Relaxed structures: R-3m Tl2O(0001) on Pm-3m CsBr(110)

10 cells of Tl2O(0001) on 4 of CsBr(110), with [10-10] along [1-10]; the film is strained by −0.7% and −2.7% in the plane and +1.8% along its normal. The learned potential PET-MAD placed the film on the substrate, for up to three pairs of terminations. DFT then relaxed up to 6 Å on each side of the interface, with the rest of the substrate held and the rest of the film rigid, and the same atoms of each slab alone.

The interface (24 Br, 24 Cs, 40 O and 80 Tl atoms), relaxed in r2SCAN+rVV10:
168
Lattice="0 6.04 0 -17.0836 0 0 0 0 56" pbc="T T F"
Br -14.949 6.035 7.441
Br -10.678 6.035 7.441
Br -6.407 6.035 7.441
Br -2.136 6.035 7.441
Cs -12.812 3.019 7.454
Cs -8.541 3.019 7.454
Cs -4.271 3.019 7.454
Cs 0 3.019 7.454
Cs -17.073 0.009 10.464
Cs -12.802 0.009 10.464
Cs -8.531 0.009 10.464
Cs -4.26 0.009 10.464
Br -14.957 3.018 10.458
Br -10.686 3.018 10.458
Br -6.415 3.018 10.458
Br -2.144 3.018 10.458
Br -14.948 0 13.494
Br -10.677 0 13.494
Br -6.406 0 13.494
Br -2.135 0 13.494
Cs -12.813 3.02 13.494
Cs -8.542 3.02 13.494
Cs -4.271 3.02 13.494
Cs 0 3.02 13.494
Cs -12.813 0 16.514
Cs -8.542 0 16.514
Cs -4.271 0 16.514
Cs 0 0 16.514
Br -14.948 3.02 16.514
Br -10.677 3.02 16.514
Br -6.406 3.02 16.514
Br -2.135 3.02 16.514
Br -14.946 0.003 19.534
Br -10.675 0.013 19.534
Cs -4.269 3 19.55
Br -6.403 6.029 19.532
Br -2.134 6.019 19.53
Cs -17.081 3.006 19.552
Cs -12.811 3.033 19.554
Cs -8.539 3.022 19.555
Cs -12.809 0.049 22.514
Cs -8.534 0.012 22.506
Cs -4.262 5.976 22.509
Cs -0.003 6.014 22.506
Br -14.949 3.036 22.558
Br -6.396 2.988 22.558
Br -2.134 2.963 22.558
Br -10.671 3.062 22.556
Tl -14.343 1.57 26.081
Tl -10.931 1.559 26.083
Tl -7.519 1.598 26.073
Tl -4.098 1.634 26.059
Tl -0.675 1.616 26.067
Tl -16.046 4.615 26.11
Tl -12.636 4.573 26.133
Tl -9.228 4.593 26.122
Tl -5.812 4.651 26.087
Tl -2.384 4.666 26.078
O -2.383 2.645 27.549
O -16.04 2.615 27.586
O -12.634 2.594 27.614
O -9.234 2.604 27.603
O -5.816 2.636 27.558
O -4.095 5.646 27.649
O -14.349 5.574 27.662
O -10.928 5.563 27.663
O -7.509 5.605 27.659
O -0.684 5.626 27.655
Tl -5.803 0.613 29.148
Tl -2.389 0.621 29.145
Tl -4.095 3.626 29.127
Tl -0.684 3.615 29.142
Tl -16.056 0.595 29.158
Tl -12.638 0.574 29.166
Tl -9.22 0.584 29.162
Tl -14.349 3.586 29.172
Tl -10.928 3.579 29.179
Tl -7.508 3.603 29.154
Tl -16.053 2.609 32.542
Tl -12.637 2.609 32.542
Tl -9.22 2.609 32.542
Tl -5.803 2.609 32.542
Tl -2.386 2.609 32.542
Tl -14.345 5.629 32.542
Tl -10.928 5.629 32.542
Tl -7.512 5.629 32.542
Tl -4.095 5.629 32.542
Tl -0.678 5.629 32.542
O -16.053 0.596 34.079
O -12.636 0.596 34.079
O -9.219 0.596 34.079
O -5.803 0.596 34.079
O -2.386 0.596 34.079
O -14.344 3.616 34.079
O -10.928 3.616 34.079
O -7.511 3.616 34.079
O -4.094 3.616 34.079
O -0.677 3.616 34.079
Tl -14.345 1.605 35.612
Tl -10.928 1.605 35.612
Tl -7.511 1.605 35.612
Tl -4.095 1.605 35.612
Tl -0.678 1.605 35.612
Tl -16.053 4.625 35.612
Tl -12.637 4.625 35.612
Tl -9.22 4.625 35.612
Tl -5.803 4.625 35.612
Tl -2.386 4.625 35.612
Tl -16.053 2.613 39.031
Tl -12.636 2.613 39.031
Tl -9.22 2.613 39.031
Tl -5.803 2.613 39.031
Tl -2.386 2.613 39.031
Tl -14.345 5.633 39.031
Tl -10.928 5.633 39.031
Tl -7.511 5.633 39.031
Tl -4.095 5.633 39.031
Tl -0.678 5.633 39.031
O -16.053 0.602 40.563
O -12.636 0.602 40.563
O -9.219 0.602 40.563
O -5.803 0.602 40.563
O -2.386 0.602 40.563
O -14.344 3.622 40.563
O -10.928 3.622 40.563
O -7.511 3.622 40.563
O -4.094 3.622 40.563
O -0.677 3.622 40.563
Tl -14.345 1.608 42.102
Tl -10.928 1.608 42.102
Tl -7.511 1.608 42.102
Tl -4.095 1.608 42.102
Tl -0.678 1.608 42.102
Tl -16.053 4.628 42.102
Tl -12.636 4.628 42.102
Tl -9.22 4.628 42.102
Tl -5.803 4.628 42.102
Tl -2.386 4.628 42.102
Tl -16.052 0.6 45.484
Tl -12.636 0.6 45.484
Tl -9.219 0.6 45.484
Tl -5.802 0.6 45.484
Tl -2.385 0.6 45.484
Tl -14.344 3.62 45.484
Tl -10.927 3.62 45.484
Tl -7.51 3.62 45.484
Tl -4.094 3.62 45.484
Tl -0.677 3.62 45.484
O -14.349 1.603 47.021
O -10.932 1.603 47.021
O -7.515 1.603 47.021
O -4.099 1.603 47.021
O -0.682 1.603 47.021
O -16.057 4.623 47.021
O -12.641 4.623 47.021
O -9.224 4.623 47.021
O -5.807 4.623 47.021
O -2.39 4.623 47.021
Tl -16.053 2.611 48.548
Tl -12.637 2.611 48.548
Tl -9.22 2.611 48.548
Tl -5.803 2.611 48.548
Tl -2.387 2.611 48.548
Tl -14.345 5.631 48.548
Tl -10.928 5.631 48.548
Tl -7.512 5.631 48.548
Tl -4.095 5.631 48.548
Tl -0.678 5.631 48.548

The strained slab of R-3m Tl2O(0001) alone (40 O and 80 Tl atoms), relaxed in r2SCAN+rVV10:
120
Lattice="0 6.04 0 -17.0836 0 0 0 0 35.84" pbc="T T F"
Tl -14.342 1.587 6.704
Tl -10.926 1.586 6.703
Tl -7.509 1.586 6.703
Tl -4.092 1.585 6.704
Tl -0.675 1.585 6.702
Tl -16.051 4.607 6.702
Tl -12.634 4.607 6.702
Tl -9.217 4.607 6.703
Tl -5.801 4.606 6.704
Tl -2.384 4.606 6.702
O -16.056 2.594 8.231
O -12.636 2.594 8.232
O -9.22 2.593 8.231
O -5.804 2.592 8.231
O -2.386 2.593 8.231
O -14.346 5.611 8.23
O -10.929 5.613 8.23
O -7.512 5.613 8.23
O -4.095 5.611 8.23
O -0.679 5.611 8.23
Tl -16.049 0.582 9.767
Tl -12.631 0.582 9.767
Tl -9.214 0.582 9.768
Tl -5.797 0.581 9.768
Tl -2.381 0.582 9.769
Tl -14.34 3.602 9.767
Tl -10.923 3.602 9.768
Tl -7.506 3.602 9.768
Tl -4.09 3.601 9.769
Tl -0.674 3.602 9.77
Tl -16.042 2.593 13.131
Tl -12.625 2.593 13.131
Tl -9.208 2.593 13.131
Tl -5.792 2.593 13.131
Tl -2.375 2.593 13.131
Tl -14.333 5.613 13.131
Tl -10.917 5.613 13.131
Tl -7.5 5.613 13.131
Tl -4.083 5.613 13.131
Tl -0.666 5.613 13.131
O -16.041 0.58 14.669
O -12.624 0.58 14.669
O -9.208 0.58 14.669
O -5.791 0.58 14.669
O -2.374 0.58 14.669
O -14.333 3.6 14.669
O -10.916 3.6 14.669
O -7.499 3.6 14.669
O -4.082 3.6 14.669
O -0.666 3.6 14.669
Tl -14.333 1.589 16.202
Tl -10.917 1.589 16.202
Tl -7.5 1.589 16.202
Tl -4.083 1.589 16.202
Tl -0.666 1.589 16.202
Tl -16.042 4.609 16.202
Tl -12.625 4.609 16.202
Tl -9.208 4.609 16.202
Tl -5.792 4.609 16.202
Tl -2.375 4.609 16.202
Tl -16.042 2.597 19.621
Tl -12.625 2.597 19.621
Tl -9.208 2.597 19.621
Tl -5.791 2.597 19.621
Tl -2.375 2.597 19.621
Tl -14.333 5.617 19.621
Tl -10.916 5.617 19.621
Tl -7.5 5.617 19.621
Tl -4.083 5.617 19.621
Tl -0.666 5.617 19.621
O -16.041 0.586 21.153
O -12.624 0.586 21.153
O -9.208 0.586 21.153
O -5.791 0.586 21.153
O -2.374 0.586 21.153
O -14.333 3.606 21.153
O -10.916 3.606 21.153
O -7.499 3.606 21.153
O -4.082 3.606 21.153
O -0.666 3.606 21.153
Tl -14.333 1.592 22.692
Tl -10.916 1.592 22.692
Tl -7.5 1.592 22.692
Tl -4.083 1.592 22.692
Tl -0.666 1.592 22.692
Tl -16.042 4.612 22.692
Tl -12.625 4.612 22.692
Tl -9.208 4.612 22.692
Tl -5.791 4.612 22.692
Tl -2.375 4.612 22.692
Tl -16.041 0.584 26.074
Tl -12.624 0.584 26.074
Tl -9.207 0.584 26.074
Tl -5.791 0.584 26.074
Tl -2.374 0.584 26.074
Tl -14.332 3.604 26.074
Tl -10.916 3.604 26.074
Tl -7.499 3.604 26.074
Tl -4.082 3.604 26.074
Tl -0.665 3.604 26.074
O -14.337 1.587 27.611
O -10.921 1.587 27.611
O -7.504 1.587 27.611
O -4.087 1.587 27.611
O -0.67 1.587 27.611
O -16.046 4.607 27.611
O -12.629 4.607 27.611
O -9.212 4.607 27.611
O -5.795 4.607 27.611
O -2.379 4.607 27.611
Tl -16.042 2.595 29.138
Tl -12.625 2.595 29.138
Tl -9.209 2.595 29.138
Tl -5.792 2.595 29.138
Tl -2.375 2.595 29.138
Tl -14.334 5.615 29.138
Tl -10.917 5.615 29.138
Tl -7.5 5.615 29.138
Tl -4.083 5.615 29.138
Tl -0.667 5.615 29.138

The interface (24 Br, 24 Cs, 40 O and 80 Tl atoms), relaxed in r2SCAN+rVV10:
168
Lattice="0 6.04 0 -17.0836 0 0 0 0 56" pbc="T T F"
Cs -12.812 3.019 7.377
Cs -8.541 3.019 7.377
Cs -4.271 3.019 7.377
Cs 0 3.019 7.377
Br -14.949 6.035 7.364
Br -10.678 6.035 7.364
Br -6.407 6.035 7.364
Br -2.136 6.035 7.364
Cs -17.073 0.009 10.387
Cs -12.802 0.009 10.387
Cs -8.531 0.009 10.387
Cs -4.26 0.009 10.387
Br -14.957 3.018 10.381
Br -10.686 3.018 10.381
Br -6.415 3.018 10.381
Br -2.144 3.018 10.381
Br -14.948 0 13.417
Br -10.677 0 13.417
Br -6.406 0 13.417
Br -2.135 0 13.417
Cs -12.813 3.02 13.417
Cs -8.542 3.02 13.417
Cs -4.271 3.02 13.417
Cs 0 3.02 13.417
Cs -12.813 0 16.437
Cs -8.542 0 16.437
Cs -4.271 0 16.437
Cs 0 0 16.437
Br -14.948 3.02 16.437
Br -10.677 3.02 16.437
Br -6.406 3.02 16.437
Br -2.135 3.02 16.437
Br -10.677 0.005 19.461
Br -6.405 0.019 19.46
Cs -12.811 3.01 19.473
Cs -8.541 3.038 19.476
Cs -4.269 3.03 19.475
Cs 0 3.003 19.473
Br -14.948 6.022 19.455
Br -2.134 6.035 19.459
Cs -4.262 0.031 22.431
Cs -8.539 0.053 22.435
Cs -17.074 5.988 22.433
Cs -12.822 6.009 22.431
Br -14.949 2.966 22.484
Br -10.683 3.034 22.484
Br -2.124 3.005 22.484
Br -6.401 3.074 22.481
Tl -9.955 1.62 26.003
Tl -6.546 1.601 26.009
Tl -3.137 1.635 25.997
Tl -16.799 1.677 25.974
Tl -13.371 1.668 25.979
Tl -15.084 4.716 25.999
Tl -11.658 4.67 26.034
Tl -1.431 4.69 26.019
Tl -8.25 4.619 26.066
Tl -4.843 4.631 26.058
O -8.248 2.636 27.544
O -4.848 2.642 27.534
O -15.085 2.688 27.456
O -11.656 2.662 27.5
O -1.433 2.673 27.482
O -9.965 5.62 27.595
O -6.544 5.601 27.597
O -3.123 5.636 27.593
O -16.792 5.681 27.575
O -13.384 5.67 27.579
Tl -16.792 3.668 29.046
Tl -11.673 0.647 29.078
Tl -8.253 0.62 29.094
Tl -4.835 0.626 29.09
Tl -15.087 0.672 29.06
Tl -1.416 0.658 29.07
Tl -9.966 3.631 29.095
Tl -6.543 3.62 29.108
Tl -3.122 3.641 29.083
Tl -13.383 3.661 29.055
Tl -16.791 1.692 32.527
Tl -13.374 1.692 32.527
Tl -9.958 1.692 32.527
Tl -6.541 1.692 32.527
Tl -3.124 1.692 32.527
Tl -15.083 4.712 32.527
Tl -11.666 4.712 32.527
Tl -8.249 4.712 32.527
Tl -4.833 4.712 32.527
Tl -1.416 4.712 32.527
O -15.082 2.7 34.059
O -11.665 2.7 34.059
O -8.249 2.7 34.059
O -4.832 2.7 34.059
O -1.415 2.7 34.059
O -16.791 5.72 34.059
O -13.374 5.72 34.059
O -9.957 5.72 34.059
O -6.54 5.72 34.059
O -3.124 5.72 34.059
Tl -15.083 0.687 35.597
Tl -11.666 0.687 35.597
Tl -8.249 0.687 35.597
Tl -4.833 0.687 35.597
Tl -1.416 0.687 35.597
Tl -16.791 3.707 35.597
Tl -13.374 3.707 35.597
Tl -9.958 3.707 35.597
Tl -6.541 3.707 35.597
Tl -3.124 3.707 35.597
Tl -15.083 2.695 39.007
Tl -11.666 2.695 39.007
Tl -8.249 2.695 39.007
Tl -4.833 2.695 39.007
Tl -1.416 2.695 39.007
Tl -16.791 5.714 39.007
Tl -13.375 5.714 39.007
Tl -9.958 5.714 39.007
Tl -6.541 5.714 39.007
Tl -3.124 5.714 39.007
O -15.082 0.681 40.544
O -11.665 0.681 40.544
O -8.249 0.681 40.544
O -4.832 0.681 40.544
O -1.415 0.681 40.544
O -16.791 3.701 40.544
O -13.374 3.701 40.544
O -9.957 3.701 40.544
O -6.54 3.701 40.544
O -3.124 3.701 40.544
Tl -16.791 1.69 42.078
Tl -13.375 1.69 42.078
Tl -9.958 1.69 42.078
Tl -6.541 1.69 42.078
Tl -3.124 1.69 42.078
Tl -15.083 4.71 42.078
Tl -11.666 4.71 42.078
Tl -8.249 4.71 42.078
Tl -4.833 4.71 42.078
Tl -1.416 4.71 42.078
Tl -15.08 2.746 45.537
Tl -11.664 2.746 45.537
Tl -8.247 2.746 45.537
Tl -4.83 2.746 45.537
Tl -1.413 2.746 45.537
Tl -16.789 5.766 45.537
Tl -13.372 5.766 45.537
Tl -9.955 5.766 45.537
Tl -6.539 5.766 45.537
Tl -3.122 5.766 45.537
O -15.084 0.73 47.077
O -11.668 0.73 47.077
O -8.251 0.73 47.077
O -4.834 0.73 47.077
O -1.417 0.73 47.077
O -16.793 3.75 47.077
O -13.376 3.75 47.077
O -9.959 3.75 47.077
O -6.543 3.75 47.077
O -3.126 3.75 47.077
Tl -16.788 1.737 48.605
Tl -13.372 1.737 48.605
Tl -9.955 1.737 48.605
Tl -6.538 1.737 48.605
Tl -3.122 1.737 48.605
Tl -15.08 4.757 48.605
Tl -11.663 4.757 48.605
Tl -8.247 4.757 48.605
Tl -4.83 4.757 48.605
Tl -1.413 4.757 48.605

The strained slab of R-3m Tl2O(0001) alone (40 O and 80 Tl atoms), relaxed in r2SCAN+rVV10:
120
Lattice="0 6.04 0 -17.0836 0 0 0 0 35.84" pbc="T T F"
Tl -16.784 1.638 6.616
Tl -13.367 1.638 6.616
Tl -9.951 1.638 6.617
Tl -6.534 1.637 6.617
Tl -3.117 1.638 6.616
Tl -15.076 4.658 6.616
Tl -11.659 4.658 6.617
Tl -8.242 4.658 6.616
Tl -4.826 4.658 6.617
Tl -1.409 4.658 6.616
O -15.077 2.644 8.153
O -11.66 2.644 8.153
O -8.243 2.644 8.153
O -4.827 2.644 8.153
O -1.41 2.644 8.153
O -16.785 5.664 8.153
O -13.369 5.664 8.153
O -9.952 5.664 8.153
O -6.535 5.664 8.153
O -3.118 5.664 8.153
Tl -15.075 0.638 9.682
Tl -11.659 0.637 9.682
Tl -8.242 0.638 9.682
Tl -4.825 0.637 9.682
Tl -1.408 0.637 9.682
Tl -16.784 3.658 9.682
Tl -13.367 3.658 9.682
Tl -9.95 3.657 9.682
Tl -6.534 3.658 9.682
Tl -3.117 3.658 9.682
Tl -16.777 1.7 13.146
Tl -13.36 1.7 13.146
Tl -9.944 1.7 13.146
Tl -6.527 1.7 13.146
Tl -3.11 1.7 13.146
Tl -15.069 4.72 13.146
Tl -11.652 4.72 13.146
Tl -8.235 4.72 13.146
Tl -4.818 4.72 13.146
Tl -1.402 4.72 13.146
O -15.068 2.709 14.678
O -11.651 2.709 14.678
O -8.235 2.709 14.678
O -4.818 2.709 14.678
O -1.401 2.709 14.678
O -16.776 5.729 14.678
O -13.36 5.729 14.678
O -9.943 5.729 14.678
O -6.526 5.729 14.678
O -3.11 5.729 14.678
Tl -15.069 0.695 16.216
Tl -11.652 0.695 16.216
Tl -8.235 0.695 16.216
Tl -4.818 0.695 16.216
Tl -1.402 0.695 16.216
Tl -16.777 3.715 16.216
Tl -13.36 3.715 16.216
Tl -9.943 3.715 16.216
Tl -6.527 3.715 16.216
Tl -3.11 3.715 16.216
Tl -15.069 2.703 19.626
Tl -11.652 2.703 19.626
Tl -8.235 2.703 19.626
Tl -4.819 2.703 19.626
Tl -1.402 2.703 19.626
Tl -16.777 5.723 19.626
Tl -13.36 5.723 19.626
Tl -9.944 5.723 19.626
Tl -6.527 5.723 19.626
Tl -3.11 5.723 19.626
O -15.068 0.69 21.163
O -11.651 0.69 21.163
O -8.235 0.69 21.163
O -4.818 0.69 21.163
O -1.401 0.69 21.163
O -16.776 3.71 21.163
O -13.36 3.71 21.163
O -9.943 3.71 21.163
O -6.526 3.71 21.163
O -3.11 3.71 21.163
Tl -16.777 1.698 22.696
Tl -13.36 1.698 22.696
Tl -9.944 1.698 22.696
Tl -6.527 1.698 22.696
Tl -3.11 1.698 22.696
Tl -15.069 4.718 22.696
Tl -11.652 4.718 22.696
Tl -8.235 4.718 22.696
Tl -4.819 4.718 22.696
Tl -1.402 4.718 22.696
Tl -15.066 2.755 26.156
Tl -11.649 2.755 26.156
Tl -8.233 2.755 26.156
Tl -4.816 2.755 26.156
Tl -1.399 2.755 26.156
Tl -16.774 5.774 26.156
Tl -13.358 5.774 26.156
Tl -9.941 5.774 26.156
Tl -6.524 5.774 26.156
Tl -3.107 5.774 26.156
O -15.07 0.739 27.696
O -11.653 0.739 27.696
O -8.237 0.739 27.696
O -4.82 0.739 27.696
O -1.403 0.739 27.696
O -16.779 3.759 27.696
O -13.362 3.759 27.696
O -9.945 3.759 27.696
O -6.528 3.759 27.696
O -3.112 3.759 27.696
Tl -16.774 1.745 29.223
Tl -13.357 1.745 29.223
Tl -9.941 1.745 29.223
Tl -6.524 1.745 29.223
Tl -3.107 1.745 29.223
Tl -15.066 4.765 29.223
Tl -11.649 4.765 29.223
Tl -8.232 4.765 29.223
Tl -4.816 4.765 29.223
Tl -1.399 4.765 29.223
